Relaxed surfaces of Ti3InO (Cmcm)

Miller indices refer to the conventional cell with roughly a = 3.1 Å, b = 11.2 Å, c = 8.5 Å. A slab's termination, or an adsorbate's site, needn't be the most stable one. Unless it was free, the lattice is the bulk crystal's, which may come from another functional.

A (021) slab (12 In, 12 O and 36 Ti atoms), relaxed in r2SCAN:
60
Lattice="3.0546 0 0 0 20.7732 0 0 0 28.7624" pbc="T T F"
O 0 16.748 7.597
In 0 10.075 8.307
In 1.527 20.435 8.295
Ti 1.527 4.672 8.443
Ti 0 14.987 8.447
Ti 1.527 17.546 8.444
Ti 0 7.078 8.614
Ti 1.527 12.508 8.734
Ti 0 2.062 8.797
O 1.527 2.934 9.801
O 0 13.341 9.797
Ti 1.527 9.083 10.662
Ti 0 19.495 10.679
Ti 0 3.845 10.81
Ti 1.527 14.26 10.809
In 1.527 6.284 10.891
In 0 16.725 10.858
Ti 1.527 1.231 11.113
Ti 0 11.619 11.071
O 0 9.605 11.944
O 1.527 19.993 11.966
Ti 0 7.634 12.96
Ti 1.527 18.029 12.983
Ti 1.527 10.141 13.194
In 1.527 12.933 13.233
Ti 0 20.522 13.23
In 0 2.537 13.262
Ti 0 15.426 13.345
Ti 1.527 5.015 13.379
O 0 5.915 14.381
O 1.527 16.302 14.381
Ti 1.527 6.816 15.384
Ti 0 17.178 15.417
In 0 9.294 15.5
Ti 0 12.082 15.532
In 1.527 19.671 15.529
Ti 1.527 1.689 15.568
Ti 0 4.196 15.802
Ti 1.527 14.575 15.779
O 0 2.226 16.818
O 1.527 12.611 16.797
Ti 1.527 10.6 17.649
Ti 0 0.211 17.691
In 1.527 5.547 17.871
In 0 15.879 17.904
Ti 0 7.986 17.953
Ti 1.527 18.344 17.953
Ti 1.527 2.747 18.101
Ti 0 13.109 18.084
O 1.527 8.896 18.962
O 0 19.263 18.965
Ti 0 9.769 19.965
Ti 1.527 20.096 20.028
Ti 0 4.753 20.148
Ti 1.527 7.159 20.32
Ti 1.527 15.058 20.318
Ti 0 17.617 20.316
In 0 1.756 20.456
In 1.527 12.169 20.467
O 0 15.856 21.165

A (112) slab (10 In, 10 O and 30 Ti atoms), relaxed in r2SCAN with the first 16 atoms held:
50
Lattice="5.7492 0 0 1.6229 10.5759 0 0 0 26.9296" pbc="T T F"
Ti 0.892 2.795 11.427
In 2.682 5.06 11.633
O 4.938 2.008 12.242
O 5.749 7.296 12.242
In 3.067 9.531 12.851
Ti 3.234 1.221 13.056
Ti 4.046 6.841 13.279
Ti 4.695 3.869 13.409
Ti 5.991 9.083 13.52
Ti 6.641 6.111 13.65
Ti 5.83 1.155 13.873
In 1.87 3.42 14.079
O 4.126 0.368 14.688
O 4.938 5.656 14.688
In 2.256 7.892 15.297
Ti 4.046 10.157 15.502
O 5.686 0.058 7.613
In 2.995 2.182 7.778
Ti 4.761 4.347 8.268
Ti 5.682 10.04 8.374
Ti 5.93 1.709 8.645
Ti 6.282 7.178 8.718
In 3.45 6.791 8.803
Ti 2.51 9.447 8.759
Ti 1.739 4.363 9.055
O 5.762 3.613 9.805
O 6.564 8.968 9.85
In 2.293 0.629 10.363
Ti 4.039 2.865 10.628
Ti 4.827 8.446 10.815
Ti 5.479 5.55 10.862
Ti 5.194 0.154 11.074
Ti 1.728 7.737 11.194
Ti 3.213 5.226 15.724
Ti 3.869 2.229 15.882
Ti 5.193 7.437 15.958
Ti 5.855 4.493 16.094
Ti 6.637 10.101 16.314
In 1.011 1.75 16.533
O 4.133 4.044 17.104
O 4.91 9.303 17.122
In 1.429 6.181 17.952
Ti 3.194 8.538 18.029
Ti 2.424 3.566 18.077
Ti 3.108 0.657 18.16
Ti 4.37 5.854 18.352
Ti 5.038 2.898 18.475
Ti 5.875 8.54 18.685
In 0.276 0.25 19.162
O 4.32 7.538 19.271

A (023) slab (20 In, 20 O and 60 Ti atoms), relaxed in r2SCAN:
100
Lattice="6.1091 0 0 1.5273 18.8054 0 0 0 27.6449" pbc="T T F"
O 1.527 16.846 7.711
In 3.072 13.425 7.902
In 6.092 13.425 7.903
Ti 1.516 3.716 8.228
Ti 4.594 3.717 8.229
Ti 3.051 17.745 8.329
Ti 6.112 17.746 8.329
Ti 1.528 8.497 8.702
Ti 4.581 8.496 8.701
O 3.055 9.876 8.741
O 6.108 9.874 8.742
In 3.054 6.113 8.847
In 6.11 6.121 8.838
Ti 6.109 1.537 9.122
Ti 3.055 1.562 9.102
Ti 1.527 11.216 9.125
Ti 4.581 11.213 9.133
Ti 1.527 15.456 9.236
Ti 4.582 15.488 9.344
O 1.518 2.631 9.98
O 4.592 2.631 9.98
Ti 3.055 3.855 10.641
Ti 6.109 3.875 10.641
In 1.527 18.08 10.735
In 4.582 18.08 10.712
Ti 3.054 9.111 10.798
Ti 6.11 9.115 10.798
Ti 3.053 13.381 10.813
Ti 6.111 13.381 10.814
O 1.527 14.672 11.3
O 4.582 14.661 11.341
Ti 1.524 6.624 11.407
Ti 4.586 6.624 11.405
Ti 1.534 1.523 11.762
Ti 4.575 1.523 11.762
Ti 3.05 15.92 11.841
Ti 6.113 15.92 11.842
In 1.528 11.245 11.976
In 4.581 11.243 11.981
O 3.055 7.674 12.339
O 6.109 7.679 12.342
In 1.528 4.314 13.027
In 4.581 4.314 13.027
Ti 1.529 8.738 13.271
Ti 4.581 8.737 13.273
Ti 1.527 13.896 13.406
Ti 4.582 13.902 13.41
Ti 1.527 18.275 13.478
Ti 4.582 18.277 13.482
O 1.527 0.798 13.822
O 4.582 0.798 13.822
Ti 3.054 2.126 14.167
Ti 6.109 2.124 14.163
Ti 3.055 6.504 14.239
Ti 6.109 6.498 14.235
Ti 3.053 11.662 14.374
Ti 6.11 11.664 14.372
In 3.054 16.087 14.618
In 6.11 16.087 14.618
O 1.527 12.727 15.306
O 4.582 12.721 15.303
In 3.054 9.156 15.669
In 6.11 9.158 15.664
Ti 1.532 4.481 15.803
Ti 4.578 4.481 15.803
Ti 1.52 0.073 15.883
Ti 4.589 0.073 15.883
Ti 3.058 13.777 16.238
Ti 6.105 13.777 16.24
O 3.055 5.728 16.345
O 6.109 5.74 16.304
Ti 1.529 7.019 16.832
Ti 4.58 7.02 16.831
Ti 1.528 11.29 16.847
Ti 4.581 11.286 16.847
In 3.055 2.321 16.91
In 6.109 2.321 16.933
Ti 1.527 16.546 17.004
Ti 4.582 16.526 17.004
O 3.064 17.77 17.665
O 6.099 17.77 17.665
Ti 6.109 4.912 18.301
Ti 3.055 4.945 18.409
Ti 6.109 0.033 18.543
Ti 3.054 0.058 18.523
Ti 3.055 9.185 18.52
Ti 6.11 9.187 18.512
In 1.527 14.288 18.798
In 4.581 14.279 18.807
O 1.526 10.525 18.904
O 4.583 10.527 18.903
Ti 3.053 11.904 18.943
Ti 6.11 11.905 18.944
Ti 1.531 2.656 19.316
Ti 4.579 2.655 19.316
Ti 3.066 16.684 19.417
Ti 6.097 16.683 19.416
In 1.51 6.976 19.742
In 4.599 6.976 19.742
O 3.055 3.555 19.934

A (132) slab (10 In, 10 O and 30 Ti atoms), relaxed in r2SCAN:
50
Lattice="7.1912 0 0 -3.2988 9.9665 0 0 0 24.7927" pbc="T T F"
In 3.215 1.699 7.498
Ti 0.334 2.023 7.72
Ti 3.88 8.885 8.012
O 0.035 4.017 8.174
Ti 2.067 4.186 8.299
O 2.01 8.989 8.35
Ti 5.233 3.56 8.524
In 4.218 6.15 8.484
Ti 0.042 8.916 8.689
Ti -0.221 5.834 9.214
Ti 5.525 0.804 9.343
In 1.254 0.54 9.838
Ti 2.084 7.633 9.868
Ti 0.063 3.122 10.179
O 0.038 7.721 10.312
O 5.228 2.769 10.364
Ti 3.206 2.459 10.461
Ti -1.998 7.765 10.659
In 2.16 5.004 10.9
Ti 5.029 4.819 11.163
Ti 0.232 9.596 11.482
In 3.122 9.403 11.821
Ti 0.042 6.595 12.002
Ti 5.295 1.956 12.206
O 3.299 1.646 12.396
O -1.946 6.63 12.396
Ti 1.302 1.337 12.586
Ti 3.257 6.665 12.791
In 0.176 3.856 12.972
Ti 3.067 3.663 13.311
Ti -1.73 8.44 13.63
In 1.138 8.256 13.893
Ti 5.297 5.495 14.133
Ti 3.392 0.834 14.332
O 1.37 0.524 14.429
O 3.261 5.538 14.481
Ti 6.534 0.171 14.614
Ti 1.215 5.627 14.925
In 5.344 2.753 14.955
Ti 1.073 2.489 15.45
Ti 3.52 7.426 15.579
Ti 3.256 4.343 16.104
In -0.919 7.11 16.309
Ti -1.934 9.7 16.269
O 1.289 4.271 16.443
Ti 1.232 9.074 16.494
O 3.264 9.242 16.619
Ti -0.581 4.375 16.781
Ti 6.264 1.27 17.073
In 3.383 1.594 17.294

A (112) slab (20 In, 20 O and 60 Ti atoms), relaxed in r2SCAN:
100
Lattice="10.6997 0 0 -1.7441 11.3653 0 0 0 26.9296" pbc="T T F"
O 3.726 0.767 7.644
O 8.113 6.314 7.645
In 0.012 3.489 7.754
In -0.941 9.339 7.778
Ti 2.52 2.156 8.255
Ti 1.509 7.894 8.285
Ti 8.198 2.184 8.433
Ti 7.278 7.852 8.379
Ti 5.376 1.099 8.559
Ti -0.901 6.308 8.651
Ti 4.563 6.773 8.727
Ti -0.001 0.64 8.768
Ti 7.097 5.173 8.78
Ti 6.184 10.906 8.825
In 4.606 3.872 8.908
In 3.792 9.468 8.858
Ti 1.161 10.862 8.893
Ti 1.933 5.179 9.027
O 1.882 1.083 9.802
O 7.198 1.143 9.816
O 0.952 6.759 9.811
O 6.385 6.794 9.854
In 9.077 4.075 10.366
In 8.169 9.745 10.395
Ti 0.846 2.683 10.628
Ti -0.065 8.346 10.625
Ti 6.471 2.748 10.831
Ti 5.604 8.438 10.832
Ti 2.83 7.31 10.863
Ti 9.033 1.137 11.043
Ti 3.686 1.649 10.952
Ti 8.153 6.815 11.093
Ti 6.172 0.028 11.175
Ti 5.317 5.717 11.215
Ti 1.169 0.099 11.416
Ti 0.284 5.785 11.453
In 1.965 10.015 11.547
In 2.842 4.345 11.601
O 0.132 1.66 12.244
O 5.481 1.651 12.241
O 4.597 7.348 12.249
O -0.746 7.35 12.266
In 7.276 4.646 12.853
In 6.387 10.344 12.862
Ti 9.79 3.227 13.047
Ti 8.9 8.913 13.075
Ti 4.773 3.269 13.296
Ti 3.885 8.971 13.287
Ti 1.934 2.177 13.402
Ti 1.053 7.879 13.418
Ti 7.266 1.677 13.511
Ti 6.385 7.379 13.527
Ti 4.434 0.585 13.642
Ti 3.546 6.287 13.634
Ti 10.118 0.643 13.855
Ti 9.228 6.329 13.883
In 1.043 4.91 14.076
In 0.188 10.577 14.068
O 3.722 2.208 14.681
O 9.065 2.206 14.664
O 2.838 7.905 14.688
O 8.187 7.895 14.686
In 5.477 5.211 15.328
In 4.61 10.907 15.383
Ti 8.035 3.771 15.476
Ti 7.15 9.457 15.514
Ti 3.002 3.839 15.715
Ti 0.166 2.741 15.837
Ti 2.147 9.528 15.755
Ti -0.715 8.419 15.887
Ti 4.633 7.907 15.978
Ti 2.715 1.118 16.097
Ti 5.489 2.246 16.067
Ti 1.848 6.807 16.098
Ti 8.384 1.21 16.304
Ti 7.472 6.873 16.302
In -1.594 11.177 16.535
In -0.758 5.481 16.563
O 1.934 2.762 17.075
O 7.367 2.797 17.119
O 1.121 8.413 17.114
O 6.437 8.473 17.127
Ti 6.386 4.377 17.902
In 3.713 5.683 18.022
Ti 5.414 10.059 18.037
In 4.527 0.088 18.071
Ti 1.222 4.383 18.149
Ti 0.39 10.015 18.104
Ti 3.756 2.783 18.202
Ti 8.32 8.915 18.161
Ti 9.22 3.248 18.278
Ti 2.943 8.456 18.371
Ti 0.121 7.372 18.496
Ti 1.041 1.704 18.551
Ti 6.81 1.662 18.645
Ti 5.799 7.4 18.674
In 9.26 0.217 19.151
In 8.307 6.067 19.176
O 0.206 3.242 19.284
O 4.593 8.789 19.286

A (112) slab (10 In, 10 O and 30 Ti atoms), relaxed in r2SCAN with the first 18 atoms held:
50
Lattice="5.7492 0 0 1.6229 10.5759 0 0 0 26.3204" pbc="T T F"
Ti 4.695 3.869 10.963
Ti 5.991 9.083 11.074
Ti 6.641 6.111 11.205
Ti 5.83 1.155 11.427
In 1.87 3.42 11.633
O 4.126 0.368 12.242
O 4.938 5.656 12.242
In 2.256 7.892 12.851
Ti 4.046 10.157 13.056
Ti 3.234 5.201 13.279
Ti 3.884 2.229 13.409
Ti 5.18 7.443 13.52
Ti 5.83 4.471 13.65
Ti 6.641 10.091 13.873
In 1.059 1.781 14.079
O 4.126 4.016 14.688
O 4.938 9.304 14.688
In 1.444 6.252 15.297
O 6.486 8.992 7.62
O 5.534 3.782 7.655
In 2.208 0.578 7.804
Ti 3.984 2.79 8.271
Ti 4.86 8.412 8.399
Ti 5.471 5.45 8.597
Ti 5.152 0.047 8.659
Ti 1.672 7.782 8.769
Ti 0.913 2.801 8.919
In 2.667 5.151 8.992
O 4.978 1.981 9.789
O 5.731 7.278 9.818
In 3.101 9.558 10.371
Ti 3.255 1.216 10.619
Ti 4.03 6.822 10.844
Ti 3.244 8.516 15.489
Ti 2.387 3.59 15.738
Ti 3.061 0.583 15.878
Ti 5.071 2.873 16.122
Ti 4.394 5.759 16.08
Ti 5.86 8.453 16.317
In 0.205 0.107 16.52
O 3.32 2.36 17.078
O 4.116 7.686 17.116
Ti 2.352 6.974 17.889
Ti 1.601 1.889 18.083
In 6.399 4.532 18.144
Ti 3.561 4.137 18.224
Ti 3.931 9.601 18.166
Ti 4.225 1.254 18.483
Ti 5.122 6.992 18.664
In 6.893 9.239 19.199
